Relaxed point defects in Ir2Ge3Te3 (R-3)

Each is one defect in a periodic cell, named by the atoms that it adds and removes. Nearby atoms may have rearranged, and its site needn't be the most stable one. Unless it was free, the lattice is the bulk crystal's, which may come from another functional.

One interstitial H atom (Ge48HIr32Te48, charge +1), relaxed in r2SCAN+rVV10:
129
Lattice="0 -14.6395 -5.1943 12.6782 7.3198 -5.1943 12.6782 -7.3198 5.1943" pbc="T T T"
Ir 15.843 -9.196 -9.023
Ir 9.486 -9.115 -9.031
Ir 12.716 -3.647 -9.021
Ge 13.709 -9.124 -7.897
Ge 10.628 -7.31 -7.912
Ge 13.728 -5.53 -7.894
Ge 9.415 -10.372 -6.947
Ge 16.958 -8.628 -6.936
Ge 11.674 -2.96 -6.935
Ir 12.682 -7.323 -6.61
Te 13.583 -11.542 -6.265
Te 8.554 -6.007 -6.258
Te 15.876 -4.428 -6.256
Te 7.222 -13.006 -5.204
Te 19.898 -12.978 -5.238
Te 4.132 -10.738 -5.188
Te 16.818 -10.732 -5.208
Te 20.324 -9.197 -5.195
Te 11.373 -9.103 -5.184
Te 14.877 -7.569 -5.178
Te 11.792 -5.289 -5.186
Te 13.562 -2.03 -5.203
Te 10.478 0.245 -5.206
Te 13.991 1.783 -5.202
Te 7.703 -9.197 -5.137
Te 3.142 -13.877 -4.126
Te 15.804 -13.874 -4.136
Te 10.451 -12.311 -4.126
Te 23.133 -12.313 -4.128
Te 5.433 -6.77 -4.136
Te 18.11 -6.759 -4.119
Te 9.477 -2.898 -4.125
Te 16.789 -1.334 -4.126
Te 11.777 4.221 -4.126
Ir 15.821 -16.503 -3.82
Ir 9.459 -16.443 -3.826
Ir 6.344 -10.975 -3.765
Ir 12.719 -10.963 -3.828
Ir 19.017 -10.99 -3.773
Ir 3.133 -5.469 -3.834
Ir 9.5 -5.537 -3.828
Ir 15.805 -5.466 -3.823
Ir 22.181 -5.536 -3.825
Ir 6.379 0.017 -3.828
Ir 12.677 0.002 -3.777
Ir 19.059 0.014 -3.832
Ge 20.08 -15.247 -3.584
Ge 14.738 -9.672 -3.453
Ge 8.396 1.31 -3.451
Ge 15.949 3.054 -3.453
Ge 7.336 -15.342 -3.45
Ge 2.057 -9.694 -3.433
Ge 9.654 -7.911 -3.424
Ge 22.291 -7.926 -3.443
Ge 13.681 -4.361 -3.447
Ge 13.673 -16.449 -2.715
Ge 10.59 -14.627 -2.701
Ge 13.716 -12.845 -2.698
Ge 7.369 -5.462 -2.703
Ge 20.043 -5.464 -2.7
Ge 16.941 -3.651 -2.699
Ge 4.257 -3.645 -2.702
Ge 7.381 -1.869 -2.703
Ge 20.065 -1.872 -2.704
Ge 5.292 -12.774 -2.489
Ge 17.938 -12.804 -2.528
Ge 8.425 -11.003 -2.475
Ge 21.09 -10.996 -2.489
Ge 5.317 -9.19 -2.469
Ge 17.995 -9.179 -2.487
Ge 11.628 -1.788 -2.491
Ge 14.753 -0.013 -2.494
Ge 11.65 1.801 -2.489
H 18.826 -16.204 -2.108
Ge 17.998 0.688 -1.757
Ge 9.402 -17.695 -1.744
Ge 16.772 -15.926 -1.661
Ge 11.68 -10.28 -1.739
Ge 3.072 -6.714 -1.736
Ge 15.745 -6.719 -1.741
Ge 10.618 -4.962 -1.742
Ge 23.297 -4.971 -1.737
Ge 5.335 0.704 -1.744
Ir 18.967 -14.762 -1.399
Ir 6.296 -14.657 -1.361
Ir 12.672 -14.642 -1.419
Ir 9.557 -9.177 -1.36
Ir 22.225 -9.183 -1.364
Ir 3.177 -9.107 -1.361
Ir 15.858 -9.113 -1.367
Ir 6.335 -3.666 -1.421
Ir 12.635 -3.673 -1.363
Ir 19.018 -3.659 -1.415
Ir 15.887 1.803 -1.369
Ir 9.513 1.878 -1.365
Te 13.581 -18.86 -1.071
Te 8.565 -13.316 -1.06
Te 15.881 -11.75 -1.072
Te 7.25 -7.884 -1.069
Te 19.923 -7.883 -1.067
Te 2.228 -2.329 -1.066
Te 14.902 -2.329 -1.062
Te 9.531 -0.761 -1.065
Te 22.229 -0.766 -1.081
Te 11.358 -16.429 0.006
Te 11.791 -12.607 0.013
Te 13.569 -9.352 -0.009
Te 10.484 -7.068 -0.011
Te 13.993 -5.532 -0.007
Te 5.024 -5.448 0.006
Te 17.704 -5.442 0.01
Te 8.532 -3.909 0.011
Te 21.215 -3.905 0.016
Te 5.453 -1.632 0.007
Te 18.127 -1.626 0.011
Te 14.825 -14.875 0.055
Te 9.483 -10.22 1.069
Te 16.793 -8.651 1.064
Te 11.758 -3.1 1.066
Ir 12.682 -7.317 1.416
Ge 13.685 -11.68 1.745
Ge 8.401 -6.015 1.735
Ge 15.945 -4.262 1.743
Ge 11.641 -9.115 2.693
Ge 14.761 -7.332 2.699
Ge 11.654 -5.515 2.701
Ir 12.639 -10.997 3.828
Ir 15.888 -5.513 3.828
Ir 9.516 -5.448 3.827

One interstitial H atom (Ge48HIr32Te48, charge -1), relaxed in r2SCAN+rVV10:
129
Lattice="0 -14.6395 -5.1943 12.6782 7.3198 -5.1943 12.6782 -7.3198 5.1943" pbc="T T T"
Ir 15.834 -9.189 -9.021
Ir 9.467 -9.121 -9.024
Ir 12.722 -3.64 -9.027
Ge 13.698 -9.128 -7.896
Ge 10.597 -7.304 -7.899
Ge 13.722 -5.526 -7.899
Ge 9.415 -10.359 -6.928
Ge 16.951 -8.624 -6.936
Ge 11.676 -2.954 -6.943
Ir 12.678 -7.32 -6.618
Te 13.587 -11.533 -6.269
Te 8.583 -6.001 -6.285
Te 15.877 -4.425 -6.263
Te 7.228 -13.008 -5.207
Te 19.901 -13.012 -5.202
Te 4.139 -10.728 -5.201
Te 16.82 -10.731 -5.21
Te 7.653 -9.19 -5.193
Te 20.334 -9.197 -5.205
Te 11.345 -9.079 -5.169
Te 14.871 -7.566 -5.183
Te 11.806 -5.287 -5.193
Te 13.561 -2.027 -5.206
Te 10.485 0.259 -5.215
Te 14.001 1.789 -5.207
H 6.672 -4.136 -4.609
Te 3.135 -13.868 -4.126
Te 15.818 -13.869 -4.129
Te 10.452 -12.305 -4.129
Te 23.127 -12.306 -4.135
Te 5.425 -6.788 -4.103
Te 18.108 -6.757 -4.125
Te 9.519 -2.853 -4.134
Te 16.784 -1.324 -4.12
Te 11.767 4.223 -4.128
Ir 9.517 -5.492 -3.875
Ir 15.834 -16.513 -3.83
Ir 9.461 -16.449 -3.839
Ir 6.339 -10.982 -3.779
Ir 12.721 -10.958 -3.833
Ir 19.018 -10.976 -3.778
Ir 3.119 -5.463 -3.827
Ir 15.805 -5.46 -3.827
Ir 22.179 -5.535 -3.831
Ir 6.383 0.04 -3.832
Ir 12.681 0.01 -3.782
Ir 19.052 0.009 -3.814
Ge 7.338 -15.343 -3.455
Ge 2.067 -9.671 -3.45
Ge 14.74 -9.671 -3.456
Ge 22.29 -7.925 -3.459
Ge 13.678 -4.363 -3.454
Ge 8.401 1.327 -3.455
Ge 15.973 3.05 -3.47
Ge 20.018 -15.35 -3.45
Ge 9.551 -7.867 -3.41
Ge 7.183 -4.93 -3.296
Ge 13.693 -16.441 -2.712
Ge 10.596 -14.63 -2.711
Ge 13.727 -12.843 -2.703
Ge 20.04 -5.464 -2.704
Ge 4.236 -3.63 -2.696
Ge 16.932 -3.641 -2.702
Ge 20.058 -1.871 -2.704
Ge 7.402 -1.809 -2.679
Ge 5.293 -12.772 -2.496
Ge 17.981 -12.765 -2.478
Ge 8.412 -10.989 -2.489
Ge 21.091 -10.992 -2.487
Ge 17.995 -9.178 -2.488
Ge 11.639 -1.783 -2.497
Ge 14.761 -0.01 -2.5
Ge 11.657 1.813 -2.496
Ge 5.356 -9.2 -2.423
Ge 9.394 -17.698 -1.76
Ge 11.676 -10.264 -1.755
Ge 10.579 -4.956 -1.761
Ge 16.953 -15.947 -1.743
Ge 3.081 -6.715 -1.745
Ge 15.741 -6.712 -1.747
Ge 23.294 -4.96 -1.747
Ge 5.333 0.711 -1.741
Ge 18.013 0.715 -1.748
Ir 6.295 -14.657 -1.367
Ir 18.972 -14.664 -1.368
Ir 12.675 -14.64 -1.423
Ir 9.554 -9.194 -1.361
Ir 22.231 -9.168 -1.375
Ir 3.178 -9.107 -1.359
Ir 15.857 -9.102 -1.369
Ir 12.623 -3.679 -1.372
Ir 19.012 -3.661 -1.419
Ir 6.316 -3.595 -1.427
Ir 15.888 1.807 -1.374
Ir 9.52 1.884 -1.369
Te 13.58 -18.86 -1.075
Te 8.567 -13.313 -1.071
Te 15.883 -11.744 -1.062
Te 7.239 -7.906 -1.062
Te 19.926 -7.877 -1.07
Te 2.218 -2.318 -1.068
Te 14.896 -2.329 -1.068
Te 9.55 -0.754 -1.067
Te 22.217 -0.764 -1.072
Te 11.359 -16.423 -0.002
Te 14.871 -14.886 0.012
Te 11.792 -12.607 0.003
Te 13.564 -9.35 -0.014
Te 10.474 -7.073 -0.027
Te 13.985 -5.535 -0.015
Te 5.056 -5.443 -0.032
Te 17.691 -5.437 0.003
Te 8.507 -3.917 -0.029
Te 21.212 -3.9 0.007
Te 5.444 -1.608 0.023
Te 18.127 -1.627 0.009
Te 9.479 -10.217 1.068
Te 16.792 -8.64 1.063
Te 11.76 -3.105 1.062
Ir 12.674 -7.316 1.409
Ge 13.678 -11.683 1.743
Ge 8.392 -6.013 1.726
Ge 15.942 -4.263 1.744
Ge 11.624 -9.11 2.691
Ge 14.754 -7.327 2.693
Ge 11.646 -5.519 2.695
Ir 12.632 -10.991 3.825
Ir 15.883 -5.512 3.827
Ir 9.511 -5.444 3.819
